Relaxed surfaces of Cs3Bi2V3O12 (C2/c)

Miller indices refer to the conventional cell with roughly a = 14.6 Å, b = 14.4 Å, c = 7.5 Å, beta = 113.5°. A slab's termination, or an adsorbate's site, needn't be the most stable one. Unless it was free, the lattice is the bulk crystal's, which may come from another functional.

A (110) slab (8 Bi, 12 Cs, 48 O and 12 V atoms), relaxed in r2SCAN with the first 44 atoms held:
80
Lattice="7.3857 0 0 2.9815 9.885 0 0 0 36.1244" pbc="T T F"
Cs 1.846 0.187 12.949
O 8.529 6.515 12.92
O 1.838 3.37 13.333
Cs 8.521 9.698 13.303
Bi 3.944 3.725 13.84
O 6.511 4.448 13.816
O 5.91 7.416 14.126
V 7.856 3.426 14.428
O 7.307 1.852 14.69
O 3.614 1.468 15.056
O 3.933 5.945 15.466
V 4.828 7.352 15.534
O 3.746 8.76 15.541
Cs 8.521 7.048 15.822
O 8.432 4.005 15.863
O 5.531 0.035 16.502
V 4.163 1.126 16.614
Bi 0.251 0.523 16.882
O 5.723 7.347 16.942
O 4.739 2.53 17.266
O 2.818 0.463 17.603
Cs 2.982 4.691 18.062
Cs 6.674 4.691 18.062
O 3.145 8.919 18.521
O 8.61 6.852 18.859
O 7.625 2.034 19.183
Bi 5.712 8.859 19.242
V 9.186 8.256 19.511
O 7.818 9.347 19.622
Cs 4.828 2.334 20.302
O 4.917 5.376 20.261
O 2.217 0.622 20.583
V 1.135 2.03 20.591
O 2.03 3.436 20.658
O 9.735 7.914 21.069
O 6.042 7.529 21.434
V 5.493 5.956 21.697
O 7.439 1.966 21.998
O 6.838 4.934 22.308
Bi 2.019 5.657 22.285
O 4.125 6.012 22.792
Cs 7.81 9.568 22.821
O 4.82 2.866 23.205
Cs 4.117 9.195 23.176
Cs 6.85 4.972 8.269
O 5.76 7.305 9.113
O 7.929 9.147 9.234
O 5.081 2.756 9.354
Bi 10.11 9.252 9.609
V 6.347 8.671 9.846
O 5.074 9.851 9.797
Cs 2.235 2.879 10.209
O 1.808 5.816 10.362
O 6.836 1.076 10.803
V 5.817 2.571 10.811
O 6.834 3.876 10.967
O 2.921 8.089 11.387
O 6.61 8.297 11.503
V 2.42 6.426 11.745
O 4.595 2.542 12.116
O 3.749 5.454 12.363
Bi 6.407 6.182 12.396
Bi 6.955 3.183 23.738
O 2.157 3.857 23.697
O 8.877 6.896 23.974
V 3.497 2.914 24.336
O 6.757 1.092 24.627
O 3.042 1.239 24.691
V 7.808 6.88 25.4
O 6.597 8.241 25.37
O 6.995 5.436 25.482
O 3.972 3.544 25.761
Cs 4.148 6.476 25.853
V 7.003 0.671 26.282
O 3.89 9.395 26.301
Bi 3.268 0.101 26.499
O 8.746 6.955 26.742
O 5.419 0.179 26.865
O 7.548 2.015 27.071
Cs 1.407 4.305 27.786

A (010) slab (8 Bi, 12 Cs, 48 O and 12 V atoms), relaxed in r2SCAN with the first 36 atoms held:
80
Lattice="7.3857 0 0 -1.4226 13.619 0 0 0 30.7109" pbc="T T F"
O 0.164 3.245 12.607
O 2.107 10.374 12.607
O 2.742 1.018 12.658
O -0.471 12.601 12.658
O 2.217 5.834 12.876
O 0.053 7.785 12.876
Bi 2.73 3.727 13.147
O 4.836 4.339 13.055
O 4.82 9.28 13.055
Bi -0.46 9.892 13.147
V 6.204 3.506 13.769
V 3.452 10.113 13.769
O 5.628 2.066 14.338
O 4.028 11.553 14.338
O 6.753 4.4 15.09
Cs 4.828 6.809 15.098
O 2.903 9.219 15.09
Cs 0 0 15.355
Cs 3.693 0 15.355
O 3.06 4.4 15.621
Cs 1.135 6.809 15.613
O -0.79 9.219 15.621
O 1.935 2.066 16.373
O 0.335 11.553 16.373
V 2.511 3.506 16.942
V -0.241 10.113 16.942
Bi 6.423 3.727 17.564
Bi 3.233 9.892 17.564
O 1.143 4.339 17.656
O 1.127 9.28 17.656
O 5.91 5.834 17.834
O 3.746 7.785 17.834
O 6.435 1.018 18.053
O 3.856 3.245 18.104
O 5.8 10.374 18.104
O 3.221 12.601 18.053
Cs -0.372 6.689 8.245
Cs 4.062 13.61 8.386
O 3.586 2.359 8.568
O 6.182 11.398 8.62
O 5.333 8.874 9.019
O 4.742 4.732 9.126
V 5.611 10.343 9.735
V 4.172 3.311 9.765
O 5.602 2.462 10.427
O 4.086 11.013 10.366
Bi 0.31 3.079 10.508
Bi 1.937 10.512 10.494
O 0.748 0.98 10.712
O 1.559 12.621 10.717
O 1.886 7.798 10.82
O 2.801 3.586 10.977
O 0.159 5.709 10.953
O -0.449 10.101 10.996
Cs 4.685 6.841 11.213
V 0.434 13.612 11.677
V 1.086 6.772 11.864
Cs 4.128 13.585 12.056
Cs 0.435 13.585 18.655
V 4.779 6.772 18.847
V 4.127 13.612 19.034
Cs 0.992 6.841 19.498
O 6.494 3.586 19.734
O 3.244 10.101 19.715
O 3.852 5.709 19.758
O 5.579 7.798 19.891
O 4.441 0.98 19.999
O 5.251 12.621 19.994
Bi 4.003 3.079 20.203
Bi 5.629 10.512 20.217
O 1.909 2.462 20.284
O 0.394 11.013 20.345
V 0.479 3.311 20.946
V 1.918 10.343 20.976
O 1.049 4.732 21.585
O 1.641 8.874 21.691
O -0.106 2.359 22.143
O 2.489 11.398 22.091
Cs 0.369 13.61 22.325
Cs 3.32 6.689 22.466

A (110) slab (8 Bi, 12 Cs, 48 O and 12 V atoms), relaxed in r2SCAN:
80
Lattice="7.3857 0 0 2.9815 9.885 0 0 0 35.7696" pbc="T T F"
Cs 2.894 1.086 8.013
O 6.311 4.456 8.418
O 3.467 4.025 8.613
Bi 8.445 4.688 8.782
O 2.655 7.81 9.08
V 4.982 3.773 9.357
O 5.106 2.037 9.603
O 0.899 2.842 9.8
O 8.254 6.099 10.35
Cs 5.326 7.562 10.348
V 9.1 7.72 10.415
O 7.957 9.084 10.478
O 5.019 4.483 10.846
O 2.421 0.734 10.858
V 1.217 1.876 11.252
Bi 4.842 1.033 11.543
O 2.686 7.77 11.763
O 7.127 1.157 11.941
O 1.892 2.905 12.335
Cs 7.131 4.881 12.927
Cs 3.554 5.347 13.083
O 5.749 7.408 13.45
O 7.669 9.425 13.685
O 4.913 2.766 14.107
Bi 10.132 9.381 14.153
V 6.259 8.676 14.38
O 4.919 9.803 14.486
O 8.975 5.842 15.145
Cs 2.028 2.801 15.2
O 6.756 1.139 15.49
V 5.697 2.584 15.55
O 6.646 3.933 15.781
O 2.882 8.116 15.984
O 6.596 8.128 15.998
V 2.36 6.504 16.436
O 4.536 2.458 16.892
O 3.687 5.505 16.915
Bi 6.46 6.173 17.181
Cs 1.842 0.137 17.685
O 8.521 6.624 17.688
O 1.846 3.261 18.081
Cs 8.525 9.748 18.085
Bi 3.907 3.712 18.589
O 6.68 4.38 18.854
O 5.831 7.427 18.878
V 8.007 3.381 19.333
O 3.771 1.757 19.772
O 7.485 1.769 19.785
O 3.721 5.952 19.989
V 4.67 7.301 20.22
O 3.611 8.746 20.279
O 1.392 4.043 20.624
Cs 8.339 7.084 20.57
O 5.448 0.082 21.284
V 4.108 1.209 21.389
Bi 0.236 0.504 21.616
O 5.454 7.119 21.663
O 2.699 0.46 22.084
O 4.618 2.477 22.319
Cs 6.813 4.538 22.687
Cs 3.236 5.004 22.843
O 8.476 6.98 23.435
O 3.24 8.728 23.829
O 7.681 2.115 24.006
Bi 5.525 8.852 24.226
V 9.15 8.009 24.517
O 5.348 5.401 24.924
O 7.946 9.151 24.912
O 2.41 0.801 25.292
V 1.267 2.165 25.355
Cs 5.041 2.323 25.422
O 2.113 3.786 25.42
O 9.469 7.042 25.97
O 5.261 7.848 26.167
V 5.385 6.112 26.413
O 7.712 2.075 26.689
Bi 1.922 5.197 26.988
O 6.9 5.86 27.157
O 4.056 5.429 27.352
Cs 7.473 8.799 27.756

A (31-2) slab (16 Bi, 24 Cs, 96 O and 24 V atoms), relaxed in r2SCAN with the first 76 atoms held:
160
Lattice="10.8217 0 0 0.3404 19.8182 0 0 0 30.8825" pbc="T T F"
O 6.648 8.106 12.529
O 3.08 3.377 12.629
O 1.15 12.886 12.611
Bi 8.362 6.787 12.845
Cs 4.814 17.76 12.843
O 9.529 18.523 12.771
V 4.921 8.149 12.941
O 9.71 8.992 12.895
O 1.583 9.89 13.147
O 4.598 14.735 13.107
V 8.993 17.002 13.266
V 3.375 2.012 13.512
O 7.2 13.999 13.463
O 9.747 4.547 13.646
Bi 3.183 11.342 13.641
Cs 6.894 0.544 13.701
O 9.76 1.725 13.691
Cs 1.739 5.682 13.761
O 4.539 9.638 13.831
Cs 7.405 10.82 13.821
Cs 1.909 15.591 13.761
Bi 0.294 0.022 13.881
O 4.552 6.817 13.876
V 10.924 9.351 14.01
O 7.44 17.183 14.059
V 5.646 14.18 14.256
O 1.894 1.473 14.374
O 10.041 16.447 14.415
O 4.589 2.372 14.627
V 9.379 3.215 14.581
Bi 5.938 4.577 14.677
Cs 9.826 13.422 14.679
O 5.111 12.659 14.751
O 0.397 7.987 14.893
O 2.668 18.296 14.911
O 7.652 3.258 14.993
O 10.316 10.548 15.137
O 7.262 6.268 15.219
O 2.65 11.015 15.745
O 5.704 15.295 15.664
O 5.315 18.306 15.889
O 10.299 3.267 15.971
O 1.747 13.577 15.99
O 7.856 8.905 16.131
Cs 3.141 8.142 16.204
Bi 7.029 16.987 16.206
V 3.588 18.349 16.302
O 8.378 19.192 16.256
O 10.732 0.272 16.508
O 2.925 5.117 16.467
V 7.32 7.384 16.626
O 5.527 4.381 16.824
V 2.042 12.212 16.873
Bi 1.51 1.724 17.002
O 8.414 14.747 17.007
Cs 0.236 5.973 17.122
Cs 5.561 10.744 17.061
O 8.428 11.925 17.052
Cs 0.406 15.882 17.122
O 2.866 0.02 17.191
Cs 5.732 1.201 17.182
Bi 9.783 10.222 17.242
O 3.22 17.017 17.237
O 5.767 7.564 17.419
V 9.592 19.551 17.37
V 3.973 4.562 17.617
O 0.561 11.673 17.735
O 8.368 6.829 17.776
V 8.046 13.415 17.941
Cs 8.153 3.803 18.039
O 3.256 12.572 17.987
Bi 4.605 14.777 18.037
O 3.438 3.041 18.112
O 0.995 8.678 18.272
O 9.886 18.187 18.253
O 6.319 13.458 18.354
O 5.607 17.484 8.28
Cs 6.371 7.413 9.342
O 0.151 8.519 9.313
O 4.669 12.788 9.337
O 8.263 17.569 9.264
O 5.582 10.247 9.433
Cs 3.475 15.383 9.431
O 0.407 5.746 9.462
V 6.509 17.616 9.615
O 5.883 4.583 9.786
Bi 9.934 16.392 9.825
O 0.316 18.137 9.809
O 3.001 19.388 9.945
Cs 8.65 10.241 10.055
Cs 8.657 0.553 10.165
V 10.718 7.119 10.235
O 8.308 3.521 10.315
Cs 3.205 5.485 10.296
V 5.015 11.523 10.32
O 0.545 14.205 10.284
Bi 4.533 1.027 10.406
O 0.578 11.308 10.477
O 6.168 19.206 10.473
O 6.134 16.334 10.615
O 9.005 6.99 10.802
V 1.651 18.824 10.795
Bi 1.867 9.54 10.879
V 6.83 3.872 10.951
Cs 0.156 3.32 11.167
V 0.227 12.844 11.227
O 6.104 2.291 11.337
O 3.563 11.031 11.294
O 6.373 12.062 11.38
Bi 7.417 13.922 11.371
O 1.004 7.4 11.533
O 4.015 8.069 11.533
O 9.286 12.851 11.617
O 0.691 0.337 11.755
O 9.107 15.983 11.766
O 2.104 17.616 11.799
O 3.945 0.759 12.403
O 7.001 5.024 12.362
O 8.681 0.986 18.48
O 5.966 16.54 18.521
O 1.114 1.408 19.128
O 10.862 3.948 19.083
O 3.86 5.581 19.117
O 3.681 8.713 19.265
O 8.952 13.494 19.349
O 1.141 14.164 19.35
Bi 5.549 7.641 19.511
O 6.594 9.502 19.502
O 6.863 19.272 19.545
O 9.404 10.533 19.588
V 1.917 8.719 19.655
Cs 1.989 18.243 19.715
V 6.137 17.691 19.931
Bi 0.278 12.024 20.004
V 0.494 2.74 20.087
O 3.961 14.574 20.081
O 6.833 5.23 20.267
O 6.798 2.357 20.41
O 1.567 10.256 20.405
Bi 8.093 0.719 20.476
O 1.6 7.359 20.598
V 7.952 10.041 20.563
V 2.249 14.444 20.648
Cs 9.762 16.078 20.586
O 4.659 18.043 20.567
Cs 3.97 1.192 20.718
Cs 4.316 11.322 20.827
O 9.966 2.176 20.938
O 1.829 3.427 21.073
Bi 3.033 5.172 21.058
O 7.083 16.98 21.097
V 6.458 3.947 21.267
O 7.384 11.316 21.449
O 1.738 15.818 21.42
Cs 9.492 6.18 21.452
O 8.297 8.775 21.546
Cs 6.595 14.151 21.541
O 4.704 3.995 21.619
O 1.994 13.044 21.569
O 7.359 4.08 22.602

A (130) slab (12 Bi, 18 Cs, 72 O and 18 V atoms), relaxed in r2SCAN with the first 58 atoms held:
120
Lattice="7.3857 0 0 1.559 21.6487 0 0 0 31.1221" pbc="T T F"
O 6.753 6.611 12.259
Cs 4.117 16.299 12.492
O 8.781 20.048 12.573
O 1.935 3.984 12.698
O 6.914 15.156 12.679
O 3.06 6.436 12.76
V 3.452 12.44 12.903
Cs 4.828 8.883 13.064
O 4.644 0.518 13.262
O 1.319 17.076 13.352
Cs 1.135 8.712 13.55
V 2.511 5.155 13.711
O 6.435 2.439 13.936
O 2.903 11.159 13.854
O 4.028 13.61 13.917
O 6.127 19.195 14.041
Cs 1.846 1.295 14.122
Bi 6.423 5.157 14.371
O 6.596 10.983 14.355
V 5.539 1.157 14.517
O 3.856 4.524 14.721
O 1.143 5.704 14.66
Bi 8.693 19.471 14.711
O 3.414 20.078 14.826
V 4.782 19.057 15.224
O 8.18 21.548 15.153
O 5.91 7.056 15.324
O 4.206 17.51 15.284
Cs 2.27 15.223 15.561
Cs 5.963 15.223 15.561
O 4.457 1.741 15.799
O 7.721 12.937 15.838
V 7.145 11.39 15.898
O 3.746 8.898 15.969
O 1.127 10.368 16.296
O 6.511 4.273 16.401
Bi 3.233 10.976 16.412
O 1.838 3.093 16.462
V 4.828 7.641 16.605
Bi 3.944 3.64 16.751
O 5.33 19.463 16.767
Cs 1.135 7.502 17
O 5.8 11.251 17.081
O 3.933 6.358 17.186
O 7.898 16.836 17.205
O 1.638 19.287 17.268
V 0.47 3.643 17.411
Cs 1.846 0.085 17.572
O 3.221 13.37 17.77
O 5.723 8.279 17.86
Cs 7.098 21.563 18.058
V 8.475 18.006 18.219
O 7.307 2.362 18.362
O 1.046 4.813 18.424
O 5.012 15.29 18.444
O 3.145 10.398 18.549
Cs 7.81 14.147 18.63
O 3.614 2.186 18.863
O 5.181 13.034 8.061
Cs 8.048 17.58 8.551
O 6.215 15.441 8.68
O 7.945 9.469 8.879
Cs 5.102 10.291 9.047
V 5.603 14.033 9.282
O 2.28 11.399 9.693
O 7.331 5.66 9.783
O 1.995 19.878 9.909
Bi 2.079 13.775 9.954
O 4.749 7.117 10.23
V 1.336 10.08 10.161
O 6.947 13.228 10.267
O 4.134 14.314 10.267
Cs 7.523 2.77 10.621
Bi 2.744 6.728 10.586
V 6.074 5.984 10.824
O 2.405 8.744 10.864
O 1.512 15.824 10.858
Cs 3.856 2.096 11.026
O 5.309 4.534 11.213
O 1.567 0.275 11.28
V 2.684 20.299 11.339
O 7.545 10.576 11.367
O 6.751 17.712 11.444
O 4.14 19.344 11.688
O 4.788 11.856 11.956
O 2.043 13.101 11.965
Bi 6.257 19.697 11.981
V 7.828 16.423 12.086
Bi 6.904 12.508 12.263
Bi 5.023 17.938 18.86
V 4.098 14.023 19.036
Bi 5.669 10.749 19.141
O 2.498 17.345 19.157
O 7.138 18.59 19.166
O 7.786 11.102 19.434
O 5.175 12.734 19.678
O 1.415 8.523 19.842
V 1.857 10.147 19.783
O 4.381 19.87 19.755
O 5.059 4.263 19.909
Cs 6.511 6.702 20.096
O 0.577 0.053 20.258
V 4.294 2.813 20.298
O 3.028 14.623 20.264
Bi 0.238 2.069 20.536
Cs 2.844 6.028 20.501
O 5.618 1.68 20.892
O 7.792 16.132 20.855
O 4.979 17.218 20.855
V 3.205 20.366 20.961
O 2.546 10.568 21.213
Bi 2.462 16.671 21.169
O 3.037 3.137 21.339
O 2.26 19.047 21.429
V 6.323 16.413 21.84
Cs 6.824 20.155 22.075
O 3.981 20.977 22.244
O 5.711 15.005 22.442
Cs 3.878 12.866 22.571
O 6.745 17.412 23.061
